Relaxed surfaces of Zr3GaO (Cmcm)

Miller indices refer to the conventional cell with roughly a = 3.5 Å, b = 11.2 Å, c = 8.8 Å. A slab's termination, or an adsorbate's site, needn't be the most stable one. Unless it was free, the lattice is the bulk crystal's, which may come from another functional.

A (130) slab (10 Ga, 10 O and 30 Zr atoms), relaxed in r2SCAN:
50
Lattice="7.6483 0 0 0 8.7114 0 0 0 26.4016" pbc="T T F"
Ga 2.069 6.534 7.395
Zr 7.443 4.832 7.947
Zr 4.782 6.534 7.908
Zr 7.443 8.235 7.947
O 5.225 0.005 8.098
O 5.225 4.35 8.098
Ga 0.768 2.178 8.26
Zr 3.016 0.454 8.457
Zr 3.016 3.902 8.457
Zr 5.657 2.178 8.643
Ga 7.295 6.534 10.095
Zr 2.43 6.534 10.213
Zr 5.135 4.77 10.446
Zr 5.135 8.297 10.446
O 2.866 0.024 10.653
O 2.866 4.332 10.653
Zr 0.611 0.482 10.797
Zr 0.611 3.873 10.797
Zr 3.355 2.178 11.094
Ga 6.11 2.178 11.318
Ga 4.961 6.534 12.598
Zr 0.085 6.534 12.818
Zr 2.765 4.799 12.926
Zr 2.765 8.268 12.926
O 0.517 0 13.201
O 0.517 4.356 13.201
Zr 5.917 0.443 13.475
Zr 5.917 3.913 13.475
Zr 0.948 2.178 13.583
Ga 3.721 2.178 13.804
Ga 2.571 6.534 15.084
Zr 5.326 6.534 15.307
Zr 0.423 4.838 15.605
Zr 0.423 8.229 15.605
O 5.816 4.38 15.748
O 5.816 8.687 15.748
Zr 3.546 0.415 15.956
Zr 3.546 3.941 15.956
Zr 6.251 2.178 16.189
Ga 1.387 2.178 16.307
Zr 3.025 6.534 17.759
Zr 5.666 4.809 17.945
Zr 5.666 8.258 17.945
Ga 0.266 6.534 18.141
O 3.456 4.361 18.303
O 3.456 8.706 18.303
Zr 1.238 0.477 18.454
Zr 3.9 2.178 18.494
Zr 1.238 3.879 18.454
Ga 6.612 2.178 19.006

A (010) slab (12 Ga, 12 O and 36 Zr atoms), relaxed in r2SCAN:
60
Lattice="6.963 0 0 0 8.7114 0 0 0 31.7635" pbc="T T F"
O -0.001 4.473 7.767
O -0.001 8.594 7.767
Zr 6.96 6.534 8.108
Zr 3.485 6.534 8.399
Zr 1.662 0.39 8.923
Zr 5.299 0.39 8.923
Zr 1.662 3.966 8.923
Zr 5.299 3.965 8.923
Ga 0 2.178 10.339
Ga 3.48 2.178 10.282
Ga 1.651 6.534 10.344
Ga 5.312 6.534 10.348
Zr 0.001 4.739 11.646
Zr 3.481 4.814 11.56
Zr 0.001 8.328 11.646
Zr 3.481 8.254 11.56
Zr 1.759 2.178 12.486
Zr 5.203 2.178 12.482
O 1.759 0 13.088
O 5.203 0.004 13.086
O 1.759 4.355 13.088
O 5.203 4.352 13.086
Zr 1.744 6.534 13.684
Zr 5.22 6.534 13.677
Zr 3.483 0.438 14.558
Zr 6.96 0.44 14.568
Zr 3.483 3.917 14.558
Zr 6.96 3.916 14.568
Ga 3.488 6.534 15.842
Ga 6.958 6.534 15.843
Ga 1.746 2.178 15.92
Ga 5.216 2.178 15.922
Zr 1.744 4.795 17.196
Zr 5.221 4.794 17.206
Zr 1.744 8.272 17.196
Zr 5.221 8.273 17.206
Zr 3.484 2.178 18.087
Zr 6.96 2.178 18.079
O 6.944 0 18.676
O 3.501 4.359 18.678
O 6.944 4.356 18.676
O 3.501 8.708 18.678
Zr 3.501 6.534 19.281
Zr 6.945 6.534 19.277
Zr 1.74 0.384 20.117
Zr 1.74 3.972 20.117
Zr 5.223 0.458 20.203
Zr 5.223 3.898 20.203
Ga 0.09 2.178 21.419
Ga 3.392 2.178 21.415
Ga 1.74 6.534 21.424
Ga 5.224 6.534 21.482
Zr 0.078 4.746 22.84
Zr 3.405 4.746 22.84
Zr 0.078 8.321 22.84
Zr 3.405 8.321 22.84
Zr 5.219 2.178 23.364
Zr 1.744 2.178 23.656
O 1.741 0.117 23.996
O 1.741 4.238 23.996

A (131) slab (10 Ga, 10 O and 30 Zr atoms), relaxed in r2SCAN with the first 20 atoms held:
50
Lattice="7.6483 0 0 2.3772 9.0752 0 0 0 26.5743" pbc="T T F"
Zr 8.611 8.197 11.329
Zr 8.054 1.823 11.408
O 5.788 1.329 11.539
Ga 3.723 8.142 11.518
Ga 2.582 3.592 11.56
Zr 3.521 0.835 11.67
Zr 5.342 3.537 11.749
Zr 8.054 5.165 12.383
O 5.788 5.511 12.76
Zr 3.521 5.856 13.136
Zr 5.677 1.111 13.849
Zr 6.234 7.484 13.77
O 3.411 0.617 13.981
Ga 7.853 2.879 14.002
Ga 8.994 7.429 13.959
Zr 1.144 0.122 14.112
Zr 2.965 2.824 14.191
Zr 5.677 4.452 14.825
O 3.411 4.798 15.201
Zr 8.792 5.143 15.578
Zr 4.881 6.596 7.732
O 2.882 7.146 7.979
Zr 8.386 7.303 8.411
Ga 6.06 8.953 8.663
O 8.146 2.107 9.047
Zr 2.73 2.535 9.045
Ga 5.011 4.21 9.019
Zr 3.291 8.996 9.024
Zr 5.919 1.48 9.296
Zr 7.721 4.235 9.395
Zr 2.826 5.836 9.903
O 8.13 6.229 10.334
Zr 5.88 6.623 10.575
Zr 3.861 6.741 16.223
Zr 3.293 0.408 16.354
Ga 5.473 2.209 16.378
Ga 6.631 6.712 16.374
O 3.411 8.976 16.385
Zr 8.801 8.516 16.508
Zr 0.602 2.181 16.756
Zr 3.309 3.686 17.329
O 8.698 4.172 17.633
Zr 6.425 4.473 17.988
Zr 9.097 6.122 18.509
Zr 3.249 8.66 18.584
Zr 5.674 1.294 18.844
Zr 6.4 7.758 18.877
O 8.649 8.239 18.921
Ga 2.939 1.314 19.017
Ga 4.16 5.932 18.963

A (001) slab (4 Ga, 4 O and 12 Zr atoms), relaxed in r2SCAN with the first 10 atoms held:
20
Lattice="3.4815 0 0 1.7408 5.5878 0 0 0 30.6824" pbc="T T F"
Zr 3.482 0.61 11.856
Ga 1.741 2.761 11.856
Zr 3.482 4.113 13.596
O 0 0 14.034
Zr 1.741 1.475 14.471
Ga 3.482 2.827 16.211
Zr 1.741 4.978 16.211
Zr 1.741 1.475 17.952
O 0 0 18.389
Zr 3.482 4.113 18.827
Ga 3.482 2.737 7.372
Zr 1.741 4.932 7.591
Zr 1.741 1.501 9.222
O 0 0.001 9.703
Zr 3.482 4.129 10.106
Zr 3.482 0.612 20.583
Ga 1.741 2.807 20.577
Zr 3.482 4.137 22.358
O 3.482 0.038 22.821
Zr 1.741 1.494 23.048
